Relaxed point defects in In3AlO6 (Pna21)

Each is one defect in a periodic cell, named by the atoms that it adds and removes. Nearby atoms may have rearranged, and its site needn't be the most stable one. Unless it was free, the lattice is the bulk crystal's, which may come from another functional.

One O vacancy (Al8In24O47, charge +2), loosely relaxed in r2SCAN:
79
Lattice="5.4425 9.2464 0 5.4425 -9.2464 0 5.4425 0 -9.8965" pbc="T T T"
In 6.379 0.378 -9.806
In 11.819 0.422 -9.82
In 9.068 4.223 -9.815
In 8.968 -4.892 -9.593
O 8.325 -3 -8.674
O 13.809 -3.047 -8.737
O 11.074 -1.594 -8.699
O 11.079 7.687 -8.74
O 10.831 -4.681 -8.587
O 8.151 0.05 -8.561
O 13.578 0.055 -8.565
O 10.874 4.58 -8.575
O 10.674 -7.429 -8.508
O 10.713 1.747 -8.411
O 7.996 2.862 -8.409
O 13.415 2.885 -8.379
Al 9.015 -7.756 -7.897
Al 9.025 1.484 -7.876
Al 6.304 3.137 -7.905
Al 11.71 3.135 -7.872
In 9.94 -3.22 -7.103
In 7.17 -1.389 -7.135
In 12.646 -1.34 -7.13
In 9.895 5.993 -7.136
O 6.257 -2.989 -6.179
O 11.749 -2.958 -6.201
O 8.967 -1.664 -6.186
O 9.01 7.615 -6.202
O 9.011 -7.828 -6.115
O 6.168 0.05 -6.058
O 9.02 1.404 -6.078
O 6.297 3.207 -6.118
O 11.704 3.2 -6.082
O 8.944 -4.67 -6.041
O 11.625 0.044 -5.973
O 8.91 4.592 -5.988
In 9.911 -6.113 -4.991
In 7.146 1.478 -5.014
In 12.628 1.481 -4.991
In 9.867 3.138 -4.974
In 7.263 -4.235 -4.925
In 9.96 -0.458 -4.907
In 4.536 -0.416 -4.873
In 7.249 5.055 -4.879
O 8.022 -6.209 -3.8
O 8.158 -0.126 -3.672
O 5.286 1.593 -3.739
O 8.027 2.931 -3.68
O 2.743 -0.038 -3.614
O 10.717 1.735 -3.58
O 5.499 4.675 -3.622
O 5.437 -4.621 -3.539
O 8.33 -2.937 -3.467
O 5.598 -1.785 -3.453
O 11.042 -1.733 -3.456
O 8.323 6.369 -3.45
Al 10.036 -3.147 -2.956
Al 7.297 -1.559 -2.96
Al 4.565 -3.15 -2.915
Al 7.307 7.767 -2.946
In 6.53 -6.002 -2.307
In 9.037 1.245 -2.313
In 3.688 1.366 -2.182
In 6.401 3.238 -2.185
O 1.819 1.649 -1.268
O 4.581 2.996 -1.259
O 1.904 -1.411 -1.157
O 7.351 -1.412 -1.177
O 4.613 6.052 -1.17
O 4.592 -3.279 -1.121
O 4.715 -0.019 -1.061
O 7.445 1.742 -1.138
O 7.47 4.628 -1.052
O 7.324 -4.67 -1.005
O 10.087 0.106 -1.008
In 6.437 6.114 -0.056
In 6.464 -3.122 -0.028
In 3.743 -1.46 -0.01
In 9.185 -1.458 -0.034

One O vacancy (Al8In24O47, charge +1, atomic moments summing to 0.6 μB), loosely relaxed in r2SCAN:
79
Lattice="5.4425 9.2464 0 5.4425 -9.2464 0 5.4425 0 -9.8965" pbc="T T T"
In 9.086 -5.032 -9.804
In 6.374 0.362 -9.794
In 11.806 0.404 -9.824
In 9.062 4.228 -9.817
O 8.372 -3.066 -8.721
O 13.814 -3.044 -8.729
O 11.083 -1.591 -8.707
O 11.096 7.664 -8.719
O 10.865 -4.687 -8.585
O 8.157 0.036 -8.556
O 13.578 0.052 -8.558
O 10.873 4.573 -8.576
O 10.689 -7.466 -8.462
O 10.717 1.747 -8.411
O 7.993 2.855 -8.411
O 13.434 2.885 -8.403
Al 9.011 -7.754 -7.89
Al 9.027 1.479 -7.885
Al 6.303 3.126 -7.892
Al 11.735 3.134 -7.888
In 9.92 -3.263 -7.131
In 7.192 -1.39 -7.117
In 12.637 -1.358 -7.125
In 9.916 6 -7.136
O 6.284 -3.002 -6.183
O 11.735 -2.983 -6.209
O 9.005 -1.658 -6.195
O 9.018 7.622 -6.209
O 8.998 -7.823 -6.103
O 9.002 1.408 -6.093
O 6.276 3.198 -6.105
O 11.708 3.199 -6.1
O 8.924 -4.66 -6
O 6.188 0.037 -6.025
O 11.633 0.036 -5.977
O 8.903 4.598 -6.014
In 9.882 -6.106 -4.966
In 7.148 1.482 -4.986
In 12.605 1.491 -4.974
In 9.865 3.142 -5.001
In 7.252 -4.235 -4.87
In 4.525 -0.398 -4.873
In 9.96 -0.427 -4.885
In 7.245 5.041 -4.876
O 7.962 -6.211 -3.739
O 5.265 1.602 -3.732
O 10.695 1.666 -3.678
O 8.005 2.99 -3.714
O 5.43 -4.595 -3.588
O 8.183 -0.062 -3.619
O 2.74 -0.037 -3.609
O 5.477 4.682 -3.618
O 8.34 -2.887 -3.46
O 5.619 -1.755 -3.467
O 11.054 -1.733 -3.455
O 8.335 6.386 -3.472
Al 4.581 -3.124 -2.945
Al 10.038 -3.13 -2.943
Al 7.313 -1.506 -2.946
Al 7.311 7.766 -2.94
In 6.361 -6.019 -2.2
In 3.65 1.39 -2.17
In 9.098 1.37 -2.229
In 6.384 3.241 -2.187
O 4.621 -3.234 -1.16
O 1.903 -1.423 -1.152
O 7.346 -1.409 -1.162
O 1.803 1.634 -1.247
O 7.384 1.712 -1.167
O 4.575 2.995 -1.245
O 4.626 6.059 -1.158
O 4.684 -0.01 -1.057
O 7.455 4.639 -1.092
O 7.352 -4.644 -1.039
O 10.094 0.077 -1.006
In 6.466 -3.132 -0.029
In 3.749 -1.485 -0.02
In 9.188 -1.462 -0.029
In 6.467 6.085 -0.032

One Al vacancy (Al7In24O48, charge -3), loosely relaxed in r2SCAN:
79
Lattice="5.4425 9.2464 0 5.4425 -9.2464 0 5.4425 0 -9.8965" pbc="T T T"
In 9.126 -4.983 -9.875
In 14.622 -1.476 -9.89
In 6.359 0.404 -9.833
In 11.795 0.38 -9.824
In 9.092 4.229 -9.8
O 13.804 -3.047 -8.699
O 11.117 -1.514 -8.695
O 11.07 7.694 -8.725
O 8.264 -2.926 -8.607
O 8.149 0.072 -8.583
O 13.593 0.075 -8.565
O 10.855 4.565 -8.554
O 10.856 -4.701 -8.484
O 10.718 -7.505 -8.404
O 10.699 1.759 -8.439
O 7.973 2.866 -8.416
O 13.451 2.89 -8.427
Al 9.023 -7.744 -7.885
Al 9.013 1.494 -7.893
Al 6.291 3.119 -7.855
Al 11.75 3.124 -7.911
In 9.877 -3.242 -7.125
In 12.642 -1.39 -7.13
In 7.204 -1.346 -7.145
In 9.91 5.963 -7.098
O 6.328 -3.022 -6.297
O 9.064 7.663 -6.297
O 11.719 -3.019 -6.248
O 9.019 -1.597 -6.18
O 11.722 3.129 -6.151
O 8.996 -7.798 -6.113
O 6.156 0.074 -6.081
O 8.983 1.432 -6.115
O 6.265 3.186 -6.077
O 8.881 4.519 -6.082
O 11.667 0.02 -6.015
O 8.888 -4.603 -5.93
In 9.865 -6.107 -4.962
In 7.147 1.443 -4.952
In 12.615 1.484 -4.972
In 9.986 -0.361 -4.869
In 9.911 3.168 -4.946
In 7.254 5.031 -4.868
In 7.217 -4.107 -4.813
In 4.565 -0.553 -4.797
O 10.69 1.509 -3.782
O 8.09 -6.339 -3.693
O 5.646 -4.828 -3.722
O 5.309 1.643 -3.716
O 7.996 2.987 -3.732
O 5.813 -1.581 -3.605
O 2.739 -0.063 -3.625
O 8.241 -0.018 -3.601
O 5.417 4.672 -3.601
O 8.04 6.353 -3.573
O 8.373 -2.852 -3.424
O 10.969 -1.669 -3.429
Al 7.269 7.741 -2.973
Al 10.051 -3.114 -2.925
Al 7.352 -1.452 -2.929
In 6.415 -5.964 -2.182
In 3.665 1.399 -2.222
In 9.131 1.394 -2.192
In 6.386 3.23 -2.205
O 1.851 1.642 -1.257
O 7.297 1.61 -1.259
O 4.634 -6.326 -1.187
O 1.861 -1.405 -1.17
O 4.58 2.993 -1.23
O 7.361 -1.412 -1.135
O 4.631 6.059 -1.14
O 7.429 -4.596 -1.024
O 4.646 0.025 -1.035
O 10.104 -0.012 -1.036
O 4.565 -3.27 -0.861
O 7.327 4.564 -0.945
In 3.734 -1.522 -0.1
In 6.433 -3.133 -0.03
In 6.463 6.127 -0.009

One Al vacancy (Al7In24O48, charge -2, atomic moments summing to 0.8 μB), loosely relaxed in r2SCAN:
79
Lattice="5.4425 9.2464 0 5.4425 -9.2464 0 5.4425 0 -9.8965" pbc="T T T"
In 9.121 -4.974 -9.887
In 14.616 -1.481 -9.894
In 11.896 6.123 -9.893
In 6.35 0.409 -9.823
In 11.791 0.382 -9.829
In 9.093 4.231 -9.795
O 13.803 -3.033 -8.682
O 11.112 -1.515 -8.698
O 11.058 7.687 -8.7
O 8.264 -2.938 -8.609
O 8.154 0.07 -8.587
O 13.599 0.065 -8.56
O 10.867 4.57 -8.552
O 10.856 -4.693 -8.495
O 10.721 -7.508 -8.398
O 10.7 1.757 -8.444
O 7.976 2.869 -8.416
O 13.449 2.892 -8.44
Al 9.02 -7.74 -7.897
Al 9.015 1.497 -7.893
Al 6.291 3.124 -7.867
Al 11.751 3.119 -7.913
In 7.223 -1.364 -7.154
In 9.886 -3.25 -7.125
In 12.638 -1.391 -7.136
In 9.917 5.977 -7.09
O 6.312 -2.987 -6.245
O 11.721 -3.014 -6.227
O 9.028 -1.607 -6.183
O 11.728 3.136 -6.151
O 9.008 7.605 -6.185
O 9 -7.82 -6.117
O 6.182 0.057 -6.064
O 8.987 1.434 -6.115
O 6.263 3.182 -6.086
O 8.89 4.528 -6.068
O 11.667 0.022 -6.019
O 8.892 -4.623 -5.95
In 9.866 -6.111 -4.964
In 7.164 1.459 -4.959
In 12.605 1.487 -4.973
In 9.986 -0.362 -4.877
In 9.918 3.17 -4.939
In 7.242 4.998 -4.89
In 7.225 -4.148 -4.83
In 4.543 -0.442 -4.835
O 10.682 1.503 -3.781
O 8.095 -6.346 -3.695
O 5.65 -4.826 -3.714
O 5.297 1.612 -3.74
O 7.983 3.014 -3.739
O 5.799 -1.559 -3.64
O 2.728 -0.071 -3.623
O 8.23 -0.019 -3.608
O 5.433 4.672 -3.604
O 8.059 6.35 -3.54
O 8.368 -2.858 -3.435
O 10.977 -1.685 -3.434
Al 10.045 -3.122 -2.925
Al 7.37 -1.456 -2.93
Al 7.247 7.776 -2.945
In 6.415 -5.962 -2.172
In 3.663 1.403 -2.212
In 9.138 1.387 -2.186
In 6.389 3.227 -2.196
O 1.847 1.635 -1.257
O 7.307 1.619 -1.252
O 4.633 -6.328 -1.182
O 1.858 -1.412 -1.157
O 4.588 2.988 -1.222
O 7.351 -1.417 -1.147
O 4.667 -0.004 -1.08
O 4.626 6.054 -1.139
O 7.432 -4.592 -1.019
O 10.11 -0.027 -1.041
O 7.35 4.616 -1.009
O 4.56 -3.249 -0.884
In 3.734 -1.507 -0.083
In 6.428 -3.133 -0.03

One In vacancy (Al8In23O48, charge -3), relaxed in r2SCAN:
79
Lattice="5.4425 9.2464 0 5.4425 -9.2464 0 5.4425 0 -9.8965" pbc="T T T"
In 11.881 0.331 -9.884
In 9.096 -4.932 -9.826
In 6.206 0.246 -9.791
In 9.076 4.318 -9.828
O 8.406 -3.049 -8.689
O 11.068 -1.621 -8.684
O 10.876 -4.684 -8.58
O 13.732 -3.19 -8.602
O 5.777 -1.615 -8.57
O 8.151 0.052 -8.565
O 10.888 4.578 -8.563
O 10.666 -7.492 -8.42
O 13.414 0.209 -8.439
O 10.704 1.758 -8.423
O 7.977 2.864 -8.433
O 13.436 2.961 -8.413
Al 8.967 -7.706 -7.888
Al 9.011 1.498 -7.922
Al 6.287 3.122 -7.928
Al 11.726 3.136 -7.908
In 9.988 -3.242 -7.164
In 12.72 -1.391 -7.218
In 9.953 6.1 -7.229
In 7.262 -1.396 -7.09
O 6.306 -3.005 -6.161
O 11.772 -2.957 -6.184
O 9.078 -1.633 -6.183
O 9.044 7.647 -6.17
O 9 -7.77 -6.094
O 8.994 1.444 -6.12
O 6.264 3.192 -6.14
O 11.72 3.177 -6.112
O 8.947 -4.612 -5.985
O 6.243 0.035 -5.981
O 11.692 -0.038 -5.958
O 9.011 4.665 -5.996
In 9.888 -6.091 -4.966
In 12.596 1.48 -4.98
In 9.873 3.157 -4.964
In 7.251 -4.238 -4.855
In 4.544 -0.36 -4.864
In 7.168 1.51 -4.95
In 7.285 5.025 -4.914
In 9.997 -0.387 -4.849
O 5.223 1.573 -3.757
O 10.676 1.595 -3.753
O 7.916 3.135 -3.812
O 7.952 -6.216 -3.74
O 5.456 4.679 -3.666
O 5.469 -4.577 -3.594
O 2.743 -0.048 -3.599
O 8.185 -0.038 -3.641
O 8.34 -2.857 -3.468
O 11.082 -1.775 -3.464
O 5.624 -1.748 -3.514
O 8.364 6.379 -3.466
Al 4.615 -3.118 -2.94
Al 10.029 -3.133 -2.917
Al 7.313 -1.471 -2.937
Al 7.325 7.746 -2.937
In 6.381 3.329 -2.151
In 6.345 -6.056 -2.145
In 3.629 1.385 -2.129
In 9.151 1.21 -2.022
O 4.487 -6.243 -1.286
O 7.272 1.665 -1.32
O 4.669 -3.179 -1.164
O 1.929 -1.453 -1.165
O 7.206 -1.338 -1.215
O 1.771 1.544 -1.23
O 4.558 2.979 -1.233
O 4.663 5.806 -1.217
O 7.36 -4.636 -1.075
O 10.092 -0.243 -1.064
O 4.659 -0.001 -1.021
O 7.401 4.719 -1.04
In 6.635 -3.014 -0.079
In 6.339 6.18 -0.057
In 3.748 -1.493 -0.001

One In vacancy (Al8In23O48, charge -2, atomic moments summing to 0.8 μB), loosely relaxed in r2SCAN:
79
Lattice="5.4425 9.2464 0 5.4425 -9.2464 0 5.4425 0 -9.8965" pbc="T T T"
In 11.868 0.336 -9.866
In 9.097 -4.941 -9.824
In 9.077 4.329 -9.82
In 6.276 0.262 -9.709
O 8.398 -3.05 -8.69
O 11.081 -1.608 -8.694
O 10.874 -4.686 -8.579
O 13.733 -3.186 -8.598
O 5.776 -1.569 -8.602
O 10.895 4.582 -8.557
O 8.181 0.045 -8.549
O 13.477 0.185 -8.489
O 10.683 -7.509 -8.433
O 10.722 1.76 -8.422
O 7.979 2.848 -8.444
O 13.448 2.957 -8.405
Al 8.977 -7.71 -7.885
Al 9.032 1.501 -7.916
Al 6.294 3.126 -7.931
Al 11.741 3.141 -7.9
In 9.993 -3.255 -7.157
In 12.733 -1.388 -7.226
In 9.938 6.09 -7.218
In 7.261 -1.413 -7.084
O 6.295 -3.013 -6.171
O 11.767 -2.936 -6.165
O 9.074 -1.651 -6.184
O 9.045 7.643 -6.164
O 9.007 -7.776 -6.096
O 9.003 1.441 -6.118
O 6.264 3.197 -6.142
O 11.726 3.177 -6.102
O 8.941 -4.62 -5.981
O 6.241 0.027 -5.992
O 11.697 -0.024 -5.981
O 8.994 4.651 -5.996
In 9.884 -6.093 -4.96
In 7.156 1.514 -4.979
In 12.604 1.473 -4.979
In 9.88 3.155 -4.973
In 7.246 -4.237 -4.855
In 4.549 -0.362 -4.861
In 10 -0.391 -4.881
In 7.282 5.027 -4.907
O 5.227 1.581 -3.752
O 7.931 3.095 -3.786
O 7.943 -6.235 -3.721
O 10.656 1.577 -3.741
O 5.458 4.691 -3.662
O 5.46 -4.585 -3.592
O 2.743 -0.051 -3.599
O 8.188 -0.037 -3.647
O 8.335 -2.862 -3.467
O 5.628 -1.749 -3.502
O 8.356 6.378 -3.453
O 11.06 -1.731 -3.423
Al 4.613 -3.119 -2.938
Al 10.024 -3.129 -2.913
Al 7.317 -1.471 -2.937
Al 7.325 7.749 -2.93
In 9.063 1.337 -2.161
In 6.345 -6.046 -2.14
In 3.606 1.371 -2.129
In 6.343 3.33 -2.146
O 1.697 1.481 -1.263
O 7.251 1.677 -1.298
O 4.507 -6.289 -1.245
O 4.675 -3.185 -1.161
O 7.273 -1.314 -1.207
O 4.518 2.975 -1.235
O 4.665 5.828 -1.207
O 7.358 -4.64 -1.065
O 1.897 -1.427 -1.15
O 10.083 -0.227 -1.147
O 4.652 -0.004 -1.022
O 7.404 4.704 -1.045
In 6.647 -3 -0.088
In 3.753 -1.507 -0.004
In 6.354 6.163 -0.043

One interstitial O atom (Al8In24O49, charge -2), loosely relaxed in r2SCAN:
81
Lattice="5.4425 9.2464 0 5.4425 -9.2464 0 5.4425 0 -9.8965" pbc="T T T"
In 11.91 -3.143 -9.855
In 9.055 -5.022 -9.823
In 6.257 0.428 -9.798
In 9.092 4.146 -9.719
In 11.817 0.428 -9.611
O 8.348 -2.956 -8.692
O 11.089 -1.551 -8.653
O 13.793 -0.095 -8.726
O 10.368 2.02 -8.67
O 8.411 6.105 -8.735
O 11.115 7.669 -8.744
O 10.789 -4.655 -8.555
O 8.075 0.073 -8.579
O 13.435 2.986 -8.451
O 10.927 4.576 -8.536
O 10.551 -7.499 -8.391
O 7.795 2.88 -8.386
Al 11.569 -6.127 -7.863
Al 8.862 1.546 -7.902
Al 14.222 1.451 -7.832
Al 11.71 2.958 -7.842
O 12.275 1.106 -7.317
In 7.225 -1.378 -7.15
In 9.921 6.002 -7.153
In 9.929 -3.194 -7.129
In 12.615 -1.168 -7.035
O 11.817 -2.992 -6.341
O 9.061 7.685 -6.275
O 6.285 -2.933 -6.171
O 9.098 -1.513 -6.23
O 9.001 1.443 -6.121
O 6.217 3.217 -6.083
O 11.632 3.313 -6.063
O 9.073 -7.793 -6.024
O 6.243 0.021 -5.991
O 8.902 4.624 -5.988
O 8.947 -4.571 -5.949
O 11.995 -0.482 -5.11
In 12.547 1.509 -5.107
In 7.15 1.508 -4.971
In 9.842 -6.09 -4.913
In 7.189 -4.245 -4.889
In 4.543 -0.369 -4.874
In 9.833 3.175 -4.918
In 7.207 5.064 -4.9
In 9.943 -0.439 -4.708
O 7.877 -6.181 -3.812
O 10.636 1.578 -3.768
O 5.322 1.642 -3.703
O 7.967 3.021 -3.721
O 5.404 -4.546 -3.583
O 8.126 -0.066 -3.571
O 5.463 4.669 -3.638
O 8.305 6.434 -3.554
O 8.287 -2.92 -3.453
O 5.592 -1.745 -3.456
O 2.95 -0.005 -3.489
O 10.932 -1.84 -3.326
Al 7.235 7.869 -3.133
Al 9.966 -3.23 -2.887
Al 4.53 -3.098 -2.934
Al 7.274 -1.529 -2.913
In 6.416 -5.999 -2.17
In 6.379 3.221 -2.173
In 3.712 1.353 -2.097
In 9.066 1.383 -2.135
O 4.454 3.154 -1.446
O 4.578 -6.25 -1.264
O 1.895 -1.421 -1.26
O 7.33 -1.496 -1.152
O 10.136 -0.066 -1.157
O 1.851 1.622 -1.217
O 7.256 1.632 -1.16
O 4.602 -3.173 -1.145
O 7.424 4.666 -1.129
O 4.604 5.967 -1.123
O 7.382 -4.639 -0.982
O 4.767 0.018 -0.958
In 9.198 -1.553 -0.085
In 3.691 -1.447 -0.085
In 6.466 6.108 -0.065

One interstitial O atom (Al8In24O49, charge -1, atomic moments summing to 0.9 μB), loosely relaxed in r2SCAN:
81
Lattice="5.4425 9.2464 0 5.4425 -9.2464 0 5.4425 0 -9.8965" pbc="T T T"
In 11.901 -3.139 -9.892
In 9.064 -4.988 -9.831
In 6.29 0.416 -9.798
In 9.075 4.199 -9.763
In 11.809 0.42 -9.689
O 13.823 -3.081 -8.718
O 8.347 -2.964 -8.673
O 11.101 -1.582 -8.67
O 13.885 0.01 -8.69
O 11.093 7.682 -8.719
O 10.814 -4.626 -8.553
O 8.081 0.096 -8.554
O 10.415 2.023 -8.585
O 10.912 4.622 -8.553
O 10.65 -7.448 -8.403
O 7.852 2.937 -8.404
O 13.448 2.978 -8.439
Al 8.951 -7.717 -7.876
Al 8.874 1.574 -7.888
Al 11.712 3.079 -7.918
Al 6.197 3.177 -7.863
O 12.235 0.861 -7.603
In 9.907 -3.214 -7.105
In 7.201 -1.364 -7.127
In 12.597 -1.279 -7.056
In 9.912 6.012 -7.133
O 6.283 -2.966 -6.175
O 11.746 -3.009 -6.231
O 9.034 -1.562 -6.187
O 9.014 7.639 -6.226
O 9.01 -7.786 -6.074
O 8.967 1.448 -6.11
O 6.232 3.218 -6.081
O 11.658 3.188 -6.122
O 8.902 -4.633 -5.997
O 6.181 0.03 -5.993
O 8.904 4.609 -6.001
O 11.868 -0.368 -5.321
In 12.554 1.501 -5.06
In 7.13 1.492 -4.965
In 9.838 3.152 -4.953
In 9.845 -6.093 -4.932
In 7.214 -4.234 -4.871
In 4.505 -0.393 -4.863
In 7.221 5.033 -4.872
In 9.929 -0.438 -4.72
O 7.892 -6.191 -3.799
O 5.272 1.627 -3.711
O 10.621 1.61 -3.738
O 7.945 3.036 -3.732
O 5.428 -4.561 -3.604
O 8.127 -0.05 -3.574
O 5.434 4.658 -3.619
O 8.317 -2.882 -3.451
O 5.599 -1.752 -3.45
O 2.856 -0.051 -3.51
O 8.318 6.385 -3.482
O 11.013 -1.822 -3.339
Al 7.288 7.785 -2.968
Al 9.996 -3.191 -2.895
Al 4.561 -3.122 -2.93
Al 7.282 -1.506 -2.91
In 6.396 -6.004 -2.175
In 6.367 3.226 -2.173
In 3.683 1.35 -2.121
In 9.078 1.4 -2.137
O 4.498 3.07 -1.34
O 4.574 -6.235 -1.245
O 1.901 -1.424 -1.166
O 1.836 1.617 -1.239
O 7.269 1.639 -1.182
O 4.602 -3.177 -1.143
O 7.334 -1.449 -1.138
O 10.137 -0.055 -1.135
O 7.396 4.661 -1.092
O 4.603 5.985 -1.124
O 7.391 -4.607 -1.039
O 4.735 -0.001 -0.984
In 9.204 -1.535 -0.071
In 3.717 -1.451 -0.024
In 6.46 6.108 -0.023

One interstitial Al atom (Al9In24O48, charge +3), loosely relaxed in r2SCAN:
81
Lattice="5.4425 9.2464 0 5.4425 -9.2464 0 5.4425 0 -9.8965" pbc="T T T"
In 11.837 0.307 -9.883
In 9.029 -5.052 -9.8
In 6.214 0.363 -9.847
In 9.009 4.491 -9.848
Al 8.974 1.674 -9.572
O 11.104 7.749 -8.757
O 13.742 -2.965 -8.698
O 11.024 -1.49 -8.72
O 7.977 2.965 -8.671
O 10.83 -4.647 -8.57
O 8.318 -2.955 -8.649
O 13.581 0.039 -8.572
O 10.829 4.59 -8.557
O 8.387 0.172 -8.539
O 10.691 -7.487 -8.445
O 10.592 1.633 -8.412
O 13.357 2.85 -8.42
Al 6.344 3.132 -7.965
Al 8.992 -7.751 -7.918
Al 11.647 3.106 -7.913
In 7.194 -1.369 -7.172
Al 9.799 0.389 -7.232
In 9.899 -3.203 -7.125
In 12.657 -1.414 -7.144
In 9.918 5.945 -7.071
O 9.199 -1.248 -6.45
O 6.313 -2.951 -6.185
O 11.691 -2.954 -6.152
O 11.409 0.077 -6.224
O 6.285 3.199 -6.161
O 9.013 7.596 -6.22
O 8.946 -7.837 -6.128
O 11.676 3.181 -6.121
O 8.904 -4.56 -5.951
O 6.218 0.038 -6.042
O 8.885 4.556 -5.995
O 9.099 1.348 -5.902
In 9.873 -6.112 -5.078
In 12.527 1.457 -5.072
In 7.176 1.498 -5.019
In 7.197 -4.237 -4.851
In 4.551 -0.427 -4.933
In 9.859 3.131 -4.925
In 7.212 4.985 -4.869
In 9.956 -0.427 -4.583
O 5.24 1.612 -3.788
O 7.973 -6.32 -3.724
O 2.662 -0.098 -3.721
O 10.782 1.571 -3.669
O 7.945 3.009 -3.709
O 5.46 -4.597 -3.606
O 8.116 -0.037 -3.566
O 5.394 4.604 -3.57
O 8.341 -2.807 -3.535
O 11.066 -1.82 -3.466
O 8.318 6.323 -3.481
O 5.554 -1.726 -3.438
Al 4.565 -3.161 -2.956
Al 7.317 7.699 -2.96
Al 9.989 -3.171 -2.947
Al 7.261 -1.491 -2.94
In 3.606 1.394 -2.455
In 9.025 1.477 -2.189
In 6.419 -6.059 -2.133
In 6.258 3.235 -2.121
O 4.613 -6.276 -1.197
O 7.371 -4.486 -1.212
O 4.554 -3.166 -1.161
O 1.866 -1.414 -1.183
O 10.046 -0.024 -1.173
O 7.208 1.651 -1.248
O 4.592 6.064 -1.158
O 7.249 -1.418 -1.15
O 2.061 1.604 -0.999
O 4.414 2.853 -0.974
O 7.346 4.62 -1.029
O 4.423 0.314 -0.809
In 3.693 -1.493 -0.096
In 6.374 -3.157 -0.024
In 9.134 -1.446 -0.044
In 6.441 6.116 -0.006

One interstitial In atom (Al8In25O48, charge +3), loosely relaxed in r2SCAN:
81
Lattice="5.4425 9.2464 0 5.4425 -9.2464 0 5.4425 0 -9.8965" pbc="T T T"
In 11.768 0.409 -9.878
In 9.099 -5.015 -9.829
In 9.134 4.217 -9.795
In 6.381 0.4 -9.476
O 8.374 -3.012 -8.681
O 13.806 -2.961 -8.684
O 11.075 -1.625 -8.741
O 13.645 0.072 -8.669
O 10.913 -4.649 -8.557
O 10.884 4.58 -8.571
O 11.01 7.65 -8.625
O 8.235 0 -8.504
O 7.969 2.765 -8.492
O 10.675 -7.444 -8.432
O 10.76 1.721 -8.401
O 13.443 2.899 -8.43
Al 8.993 -7.728 -7.913
Al 9.069 1.47 -7.882
Al 6.317 3.139 -7.923
Al 11.756 3.139 -7.908
In 12.717 -1.424 -7.407
In 10.031 -3.265 -7.126
In 7.32 -1.528 -7.147
In 9.933 5.995 -7.102
O 6.307 0.01 -6.177
O 8.989 4.399 -6.202
O 9.019 -7.881 -6.136
O 6.281 -3.005 -6.138
O 11.901 -3.003 -6.102
O 9.093 -1.736 -6.137
O 9.086 1.396 -6.089
O 6.279 3.116 -6.133
O 11.771 3.138 -6.111
O 8.983 -4.678 -6.025
O 8.932 7.612 -6.048
O 11.82 -0.256 -5.868
In 12.631 1.475 -5.058
In 9.873 -6.146 -4.964
In 7.196 1.398 -5.002
In 7.318 4.646 -5.002
In 7.327 -4.234 -4.871
In 4.715 -0.379 -4.949
In 9.899 -0.326 -4.946
In 9.975 3.123 -4.943
In 7.344 7.461 -4.524
O 5.237 1.471 -3.834
O 8.024 2.918 -3.769
O 8.012 -6.295 -3.72
O 10.762 1.405 -3.724
O 8.463 5.966 -3.679
O 5.567 -4.661 -3.624
O 8.161 -0.062 -3.621
O 5.506 4.682 -3.645
O 8.363 -2.901 -3.452
O 5.622 -1.783 -3.504
O 2.485 -0.018 -3.507
O 10.989 -1.567 -3.347
Al 4.635 -3.223 -2.994
Al 7.319 -1.52 -2.964
Al 10.06 -3.134 -2.938
In 6.448 -6.05 -2.15
Al 11.88 -0.256 -2.245
In 3.687 1.373 -2.217
In 9.076 1.399 -2.183
In 6.409 3.316 -2.145
O 1.671 1.295 -1.418
O 4.597 -6.256 -1.282
O 7.285 1.663 -1.261
O 4.563 2.974 -1.281
O 4.629 -3.216 -1.202
O 7.374 -1.419 -1.178
O 10.325 -0.03 -1.188
O 4.628 6.038 -1.157
O 4.667 -0.038 -1.105
O 7.431 -4.691 -0.992
O 1.767 -1.322 -1.002
O 7.434 4.686 -1.047
In 6.466 -3.15 -0.105
In 3.703 -1.507 -0.111
In 9.235 -1.474 -0.114
In 6.463 6.127 -0.016

One interstitial In atom (Al8In25O48, charge +1), loosely relaxed in r2SCAN:
81
Lattice="5.4425 9.2464 0 5.4425 -9.2464 0 5.4425 0 -9.8965" pbc="T T T"
In 9.009 -5.055 -9.871
In 11.885 -3.206 -9.89
In 6.376 0.359 -9.8
O 8.335 -3.088 -8.714
O 13.77 -3.006 -8.69
O 11.024 7.623 -8.696
O 10.742 -4.668 -8.622
O 11.003 -1.621 -8.65
O 8.112 -0.173 -8.643
O 13.603 -0.005 -8.58
O 10.913 4.694 -8.595
O 10.621 -7.509 -8.488
O 7.763 3.176 -8.548
O 13.382 2.863 -8.407
O 10.369 2.263 -8.174
Al 11.552 -6.101 -7.953
Al 8.957 -7.784 -7.917
Al 11.777 3.303 -7.812
In 9.979 0.223 -7.608
Al 8.918 2.875 -7.322
In 9.905 -3.256 -7.151
In 12.738 -1.459 -7.159
In 7.187 -1.431 -7.154
In 9.989 6.047 -7.178
O 9.158 -1.405 -6.317
O 9.002 4.323 -6.275
O 6.36 -3.052 -6.199
O 11.769 -3.055 -6.243
O 6.258 3.147 -6.173
O 8.962 -7.87 -6.132
O 11.536 0.008 -6.114
O 8.914 1.584 -6.118
O 9.02 7.491 -6.091
O 8.951 -4.647 -6.003
O 6.212 -0.02 -6.025
O 11.737 3.224 -6.015
In 9.872 -6.159 -5
In 12.594 1.434 -4.986
In 4.555 -0.423 -4.868
In 7.142 1.426 -4.949
In 7.264 4.94 -4.944
In 7.293 -4.271 -4.842
In 9.94 3.155 -4.725
In 10.026 -0.552 -4.611
O 10.702 1.428 -3.758
O 5.258 1.534 -3.779
O 7.959 3.102 -3.83
O 7.986 -6.268 -3.735
O 2.715 -0.114 -3.676
O 5.444 4.59 -3.66
O 5.501 -4.586 -3.608
O 8.426 -2.825 -3.554
O 8.174 -0.06 -3.594
O 11.15 -1.912 -3.491
O 5.661 -1.799 -3.5
O 8.401 6.279 -3.546
Al 4.631 -3.152 -2.954
Al 10.06 -3.235 -2.958
Al 7.328 -1.529 -2.957
Al 7.385 7.652 -2.994
In 3.664 1.341 -2.202
In 6.405 3.23 -2.219
In 6.48 -6.002 -2.109
In 9.187 1.327 -2.129
O 4.59 -6.213 -1.342
O 7.383 1.681 -1.26
O 4.622 2.916 -1.251
O 7.472 -4.476 -1.201
O 4.639 -3.239 -1.186
O 1.885 -1.486 -1.233
O 7.342 -1.455 -1.176
O 4.694 -0.116 -1.17
O 1.879 1.607 -1.216
O 4.615 6.005 -1.185
O 10.198 -0.118 -1.116
O 7.39 4.672 -1.141
In 3.696 -1.581 -0.152
In 6.432 0.299 -0.124
In 3.685 4.269 -0.066
In 6.464 6.118 -0.057
In 9.186 -1.509 -0.044
